Relaxed structures from a DFT study of SiH2Cl2 adsorbed on Ni/Si-terminated NiSi(111) precovered with 1.9 acac per nm²

They can include metastable forms and reference structures, such as a clean host or a free molecule. Learned potentials proposed many of the starting structures, and made any amorphous part.

A slab (C15Cl2H23Ni56O6Si65), relaxed in rev-vdW-DF2 with the first 68 atoms held:
167
Lattice="12.7812 0 0 -2.3901 12.0786 0 0 0 30" pbc="T T F"
Si 12.391 1.375 6
Si 5.402 4.395 6
Si 11.195 7.415 6
Si 4.207 10.434 6
Ni 7.761 0.351 6.214
Ni 0.773 3.371 6.214
Ni 6.566 6.391 6.214
Ni -0.422 9.41 6.214
Si 2.795 2.331 6.349
Si 8.588 5.351 6.349
Si 1.6 8.37 6.349
Si 7.393 11.39 6.349
Si 8.068 2.721 6.425
Si 1.08 5.741 6.425
Si 6.873 8.76 6.425
Si -0.115 11.78 6.425
Ni 10.09 1.681 6.56
Ni 3.102 4.701 6.56
Ni 8.895 7.721 6.56
Ni 1.907 10.74 6.56
Si 5.46 0.657 6.774
Si 11.253 3.677 6.774
Si 4.265 6.697 6.774
Si 10.058 9.716 6.774
Ni 4.741 2.824 7.511
Ni 10.534 5.844 7.511
Ni 3.546 8.863 7.511
Ni 9.339 11.883 7.511
Ni 1.213 1.257 7.78
Ni 7.007 4.277 7.78
Ni 0.018 7.296 7.78
Ni 5.811 10.316 7.78
Si 7.483 0.404 8.517
Si 0.494 3.424 8.517
Si 6.288 6.443 8.517
Si -0.701 9.463 8.517
Ni 8.646 2.4 8.731
Ni 1.658 5.42 8.731
Ni 7.451 8.439 8.731
Ni 0.463 11.459 8.731
Si 10.668 1.36 8.866
Si 3.16 1.75 8.942
Si 3.68 4.379 8.866
Si 8.953 4.77 8.942
Si 9.473 7.399 8.866
Si 1.965 7.789 8.942
Si 2.485 10.419 8.866
Si 7.758 10.809 8.942
Ni 5.182 0.71 9.077
Ni 10.975 3.73 9.077
Ni 3.987 6.749 9.077
Ni 9.78 9.769 9.077
Si 6.345 2.706 9.291
Si -0.643 5.725 9.291
Si 5.15 8.745 9.291
Si -1.838 11.765 9.291
Ni -0.167 1.853 10.028
Ni 5.627 4.873 10.028
Ni -1.362 7.892 10.028
Ni 4.432 10.912 10.028
Ni 9.087 0.286 10.296
Ni 2.099 3.305 10.296
Ni 7.892 6.325 10.296
Ni 0.903 9.345 10.296
Si 8.368 2.453 11.033
Si 1.38 5.472 11.033
Si 7.173 8.492 11.033
Si 0.185 11.512 11.033
Ni 3.748 1.423 11.216
Ni 2.551 7.494 11.25
Ni 8.327 10.508 11.246
Ni 9.52 4.474 11.278
Si 5.769 0.374 11.402
Si 11.541 3.38 11.406
Si 4.043 3.773 11.448
Si 4.558 6.417 11.404
Si 9.833 6.846 11.384
Si 10.349 9.459 11.383
Si 2.86 9.829 11.423
Si 11.045 0.767 11.479
Ni -0.933 5.734 11.527
Ni 6.071 2.709 11.555
Ni 4.876 8.76 11.565
Ni -2.1 11.795 11.567
Si 1.461 1.72 11.763
Si 7.218 4.75 11.824
Si 0.277 7.724 11.822
Si 6.052 10.783 11.834
Ni 0.721 3.88 12.501
Ni -0.515 9.927 12.576
Ni 7.657 0.918 12.683
Ni 6.429 6.974 12.694
Ni 9.973 2.356 12.839
Ni 2.941 5.309 12.812
Ni 8.774 8.406 12.813
Ni 1.744 11.361 12.785
Ni 10.335 6.414 13.538
Si 3.429 1.335 13.606
Si 9.169 4.379 13.64
Si 2.276 7.394 13.643
Si 8.07 10.453 13.635
Ni 11.683 0.423 13.694
Ni 4.604 3.416 13.66
Ni 3.354 9.471 13.651
Si -0.541 5.276 13.877
Si 10.732 8.712 13.93
Ni 1.109 1.72 13.955
Si 11.921 2.815 14.042
Si 4.82 5.759 13.954
Ni -0.054 7.543 14.028
Si -1.335 11.57 14.013
Si 3.641 11.791 13.951
Si 6.7 2.513 14.09
Ni 6.891 4.757 14.084
Si 5.435 8.548 14.117
Ni 5.723 10.788 14.077
Si 9.468 0.646 14.215
Si 2.386 3.552 14.211
Si 8.206 6.728 14.204
Si 1.121 9.645 14.207
O 6.752 1.835 15.643
C 6.25 0.488 15.736
O 5.492 7.859 15.672
O 0.498 10.179 15.685
C -0.872 10.615 15.724
C 5.034 6.495 15.755
C -1.855 9.382 15.772
O 9.319 0.774 15.908
O 8.104 6.858 15.904
O -0.389 7.541 16.083
C 4.907 11.547 16.14
C 6.112 5.505 16.155
H 9.975 9.73 16.2
H 4.297 1.172 16.335
C 7.475 5.688 16.292
C 6.271 11.702 16.292
H 3.047 7.099 16.353
H 5.723 4.582 16.597
H 9.33 4.633 16.56
C -1.281 8.269 16.567
H 4.49 10.636 16.579
H 8.092 10.621 16.61
C 5.073 0.477 16.695
C 3.847 6.427 16.7
H 2.003 0.324 16.837
H 3.44 5.404 16.756
H 2.237 11.555 16.78
C -1.028 11.515 16.941
H -2.07 11.856 17.038
C 8.355 4.748 17.06
C 7.112 10.756 17.093
H 7.892 3.759 17.178
H 6.628 9.777 17.211
H 5.403 0.816 17.693
H 4.152 6.744 17.712
H 9.927 7.658 17.832
C 10.977 7.986 17.94
H -0.731 10.978 17.859
H 8.55 5.181 18.058
H 7.297 11.202 18.085
H -1.218 7.199 18.429
H 10.962 8.898 18.555
H 1.049 0.96 19.854
Cl 9.442 11.002 20.309
Si -1.646 12.021 20.884
Cl -0.067 10.711 21
H 0.508 0.517 22.228

A slab (C15Cl2H23Ni56O6Si65), relaxed in rev-vdW-DF2 with the first 68 atoms held:
167
Lattice="12.7812 0 0 -2.3901 12.0786 0 0 0 30" pbc="T T F"
Si 12.391 1.375 6
Si 5.402 4.395 6
Si 11.195 7.415 6
Si 4.207 10.434 6
Ni 7.761 0.351 6.214
Ni 0.773 3.371 6.214
Ni 6.566 6.391 6.214
Ni -0.422 9.41 6.214
Si 2.795 2.331 6.349
Si 8.588 5.351 6.349
Si 1.6 8.37 6.349
Si 7.393 11.39 6.349
Si 8.068 2.721 6.425
Si 1.08 5.741 6.425
Si 6.873 8.76 6.425
Si -0.115 11.78 6.425
Ni 10.09 1.681 6.56
Ni 3.102 4.701 6.56
Ni 8.895 7.721 6.56
Ni 1.907 10.74 6.56
Si 5.46 0.657 6.774
Si 11.253 3.677 6.774
Si 4.265 6.697 6.774
Si 10.058 9.716 6.774
Ni 4.741 2.824 7.511
Ni 10.534 5.844 7.511
Ni 3.546 8.863 7.511
Ni 9.339 11.883 7.511
Ni 1.213 1.257 7.78
Ni 7.007 4.277 7.78
Ni 0.018 7.296 7.78
Ni 5.811 10.316 7.78
Si 7.483 0.404 8.517
Si 0.494 3.424 8.517
Si 6.288 6.443 8.517
Si -0.701 9.463 8.517
Ni 8.646 2.4 8.731
Ni 1.658 5.42 8.731
Ni 7.451 8.439 8.731
Ni 0.463 11.459 8.731
Si 10.668 1.36 8.866
Si 3.16 1.75 8.942
Si 3.68 4.379 8.866
Si 8.953 4.77 8.942
Si 9.473 7.399 8.866
Si 1.965 7.789 8.942
Si 2.485 10.419 8.866
Si 7.758 10.809 8.942
Ni 5.182 0.71 9.077
Ni 10.975 3.73 9.077
Ni 3.987 6.749 9.077
Ni 9.78 9.769 9.077
Si 6.345 2.706 9.291
Si -0.643 5.725 9.291
Si 5.15 8.745 9.291
Si -1.838 11.765 9.291
Ni -0.167 1.853 10.028
Ni 5.627 4.873 10.028
Ni -1.362 7.892 10.028
Ni 4.432 10.912 10.028
Ni 9.087 0.286 10.296
Ni 2.099 3.305 10.296
Ni 7.892 6.325 10.296
Ni 0.903 9.345 10.296
Si 8.368 2.453 11.033
Si 1.38 5.472 11.033
Si 7.173 8.492 11.033
Si 0.185 11.512 11.033
Ni 3.747 1.421 11.216
Ni 8.324 10.507 11.246
Ni 9.518 4.472 11.276
Ni 2.549 7.494 11.256
Si 5.766 0.374 11.403
Si 11.541 3.383 11.407
Si 4.045 3.771 11.448
Si 4.557 6.417 11.403
Si 9.834 6.844 11.381
Si 10.346 9.462 11.385
Si 2.86 9.829 11.425
Si 11.048 0.767 11.476
Ni -0.932 5.736 11.533
Ni 6.072 2.71 11.553
Ni 4.875 8.762 11.566
Ni -2.096 11.801 11.57
Si 1.46 1.726 11.766
Si 7.215 4.751 11.828
Si 0.272 7.728 11.817
Si 6.049 10.785 11.833
Ni 0.716 3.886 12.508
Ni -0.523 9.928 12.574
Ni 7.653 0.923 12.681
Ni 6.43 6.978 12.691
Ni 9.972 2.355 12.833
Ni 2.94 5.307 12.812
Ni 8.767 8.4 12.806
Ni 1.739 11.359 12.784
Ni 10.327 6.411 13.536
Si 3.431 1.336 13.607
Si 9.165 4.378 13.638
Si 2.252 7.387 13.649
Si 8.067 10.451 13.633
Ni 11.67 0.418 13.687
Ni 4.6 3.419 13.654
Ni 3.346 9.46 13.651
Ni 1.104 1.718 13.949
Si -0.552 5.275 13.882
Si 10.717 8.714 13.923
Si 11.914 2.809 14.037
Si 4.817 5.76 13.956
Ni -0.072 7.548 14.021
Si -1.353 11.567 14.014
Si 3.633 11.788 13.952
Si 6.688 2.514 14.089
Ni 6.888 4.76 14.086
Si 5.433 8.551 14.117
Ni 5.717 10.791 14.075
Si 9.457 0.648 14.209
Si 2.385 3.549 14.213
Si 8.199 6.729 14.203
Si 1.11 9.645 14.204
O 6.747 1.834 15.643
C 6.245 0.486 15.737
O 5.487 7.861 15.674
O 0.484 10.176 15.683
C -0.886 10.612 15.722
C 5.027 6.497 15.756
C 10.912 9.379 15.767
O 9.317 0.772 15.903
O 8.097 6.858 15.904
O -0.406 7.537 16.073
C 4.903 11.549 16.144
C 6.105 5.507 16.155
H 9.959 9.726 16.193
H 4.29 1.167 16.326
C 7.468 5.687 16.293
C 6.267 11.702 16.291
H 3.035 7.094 16.353
H 5.714 4.583 16.593
H 9.321 4.63 16.566
C -1.301 8.261 16.556
H 4.485 10.637 16.581
H 8.081 10.603 16.593
C 5.065 0.477 16.693
C 3.841 6.43 16.703
H 1.983 0.326 16.828
H 3.44 5.406 16.77
H 2.232 11.553 16.781
C -1.048 11.516 16.935
H -2.089 11.861 17.019
C 8.346 4.751 17.065
C 7.109 10.754 17.089
H 7.879 3.764 17.187
H 6.616 9.782 17.221
H 5.39 0.821 17.69
H 4.143 6.76 17.712
H 9.889 7.672 17.808
C 10.947 7.968 17.923
H -0.761 10.991 17.862
H 8.542 5.187 18.061
H 7.313 11.206 18.075
H -1.272 7.157 18.4
H 10.961 8.871 18.552
Cl 1.521 6.613 19.864
H 4.151 6.043 20.904
Si 2.844 6.5 21.433
Cl 3.099 8.358 22.275
H 2.286 5.591 22.462
